Relaxed surfaces of Mo2P2O11 (P21/m)

Miller indices refer to the conventional cell with roughly a = 7.7 Å, b = 6.3 Å, c = 8.2 Å, beta = 103.4°. A slab's termination, or an adsorbate's site, needn't be the most stable one. Unless it was free, the lattice is the bulk crystal's, which may come from another functional.

A (001) slab (8 Mo, 44 O and 8 P atoms), relaxed in r2SCAN+rVV10:
60
Lattice="6.276 0 0 0 7.686 0 0 0 30.5006" pbc="T T F"
O 4.707 0.21 7.29
O 4.707 3.487 7.299
O 4.707 5.732 8.891
Mo 4.707 7.476 8.903
Mo 4.707 3.577 8.961
O 0.361 0 9.149
O 2.777 0 9.149
O 0.356 3.884 9.151
O 2.782 3.884 9.151
O 4.707 1.892 9.421
P 1.569 4.22 10.017
P 1.569 7.344 10.016
O 1.569 5.781 10.231
O 4.707 4.12 11.125
O 4.707 7.385 11.085
O 1.569 0.313 11.35
O 1.569 3.575 11.361
O 4.707 1.906 12.233
P 4.707 0.342 12.427
P 4.707 3.464 12.463
O 1.569 5.784 13.069
O 3.492 3.796 13.33
O 5.922 3.796 13.33
O 3.486 7.672 13.269
O 5.928 7.672 13.269
Mo 1.569 0.21 13.544
Mo 1.569 4.097 13.509
O 1.569 1.951 13.55
O 1.569 4.15 15.182
O 1.569 7.506 15.169
O 4.707 1.666 15.319
O 4.707 5.996 15.332
Mo 4.707 1.719 16.992
O 4.707 3.866 16.95
Mo 4.707 5.606 16.957
O 0.354 2.02 17.171
O 2.784 2.02 17.171
O 0.348 5.83 17.232
O 2.79 5.83 17.232
O 4.707 0.033 17.432
P 1.569 2.352 18.038
P 1.569 5.474 18.074
O 1.569 3.911 18.268
O 4.707 2.241 19.14
O 4.707 5.503 19.151
O 1.569 1.696 19.375
O 1.569 6.118 19.416
O 4.707 0.035 20.27
P 4.707 1.596 20.484
P 4.707 6.158 20.484
O 1.569 3.924 21.08
O 3.494 1.932 21.35
O 5.919 1.932 21.35
O 3.499 5.816 21.351
O 5.915 5.816 21.351
Mo 1.569 2.239 21.54
O 1.569 0.084 21.61
Mo 1.569 6.026 21.598
O 1.569 2.329 23.201
O 1.569 5.606 23.211

A (001) slab (12 Mo, 66 O and 12 P atoms), relaxed in r2SCAN+rVV10 with the first 34 atoms held:
90
Lattice="6.276 0 0 0 7.686 0 0 0 38.5339" pbc="T T F"
O 1.569 4.145 15.177
O 1.569 7.51 15.176
O 4.707 1.671 15.323
O 4.707 5.992 15.325
O 4.707 3.861 16.947
Mo 4.707 1.718 16.997
Mo 4.707 5.601 16.95
O 0.354 2.016 17.181
O 2.784 2.016 17.181
O 0.349 5.823 17.218
O 2.789 5.823 17.218
O 4.707 0.029 17.428
P 1.569 2.354 18.045
P 1.569 5.474 18.063
O 1.569 3.911 18.273
O 4.707 2.243 19.147
O 4.707 5.51 19.132
O 1.569 1.703 19.387
O 1.569 6.123 19.402
O 4.707 0.036 20.261
P 4.707 1.593 20.489
P 4.707 6.159 20.471
O 1.569 3.917 21.106
O 3.487 5.809 21.316
O 5.927 5.809 21.316
O 3.492 1.931 21.353
O 5.922 1.931 21.353
Mo 1.569 2.229 21.537
O 1.569 0.085 21.587
Mo 1.569 6.031 21.584
O 1.569 2.275 23.211
O 1.569 5.64 23.209
O 4.707 4.122 23.358
O 4.707 7.488 23.357
O 4.707 0.21 7.291
O 4.707 3.486 7.297
O 4.707 5.732 8.891
Mo 4.707 7.476 8.904
Mo 4.707 3.577 8.959
O 0.357 3.885 9.149
O 2.781 3.885 9.149
O 0.361 0.001 9.152
O 2.777 0.001 9.152
O 4.707 1.893 9.42
P 1.569 4.221 10.015
P 1.569 7.344 10.018
O 1.569 5.781 10.231
O 4.707 4.119 11.123
O 4.707 7.383 11.088
O 1.569 0.312 11.353
O 1.569 3.574 11.358
O 4.707 1.905 12.233
P 4.707 0.342 12.429
P 4.707 3.463 12.461
O 1.569 5.785 13.07
O 3.491 3.796 13.327
O 5.922 3.796 13.327
O 3.486 7.673 13.272
O 5.928 7.673 13.272
Mo 1.569 0.21 13.549
O 1.569 1.95 13.549
Mo 1.569 4.097 13.504
O 4.707 1.997 24.984
Mo 4.707 3.737 24.985
Mo 4.707 7.536 25.03
O 0.353 0.15 25.207
O 2.784 0.15 25.207
O 0.348 3.959 25.262
O 2.79 3.959 25.262
O 4.707 5.847 25.464
P 1.569 0.483 26.073
P 1.569 3.605 26.105
O 1.569 2.041 26.301
O 4.707 0.372 27.176
O 4.707 3.634 27.181
O 1.569 4.249 27.446
O 1.569 7.513 27.411
O 4.707 5.851 28.303
P 4.707 4.288 28.516
P 4.707 7.412 28.519
O 1.569 2.053 29.114
O 3.494 0.061 29.385
O 5.919 0.061 29.385
O 3.499 3.946 29.382
O 5.915 3.946 29.382
Mo 1.569 0.369 29.575
Mo 1.569 4.156 29.63
O 1.569 5.9 29.643
O 1.569 0.46 31.237
O 1.569 3.736 31.242
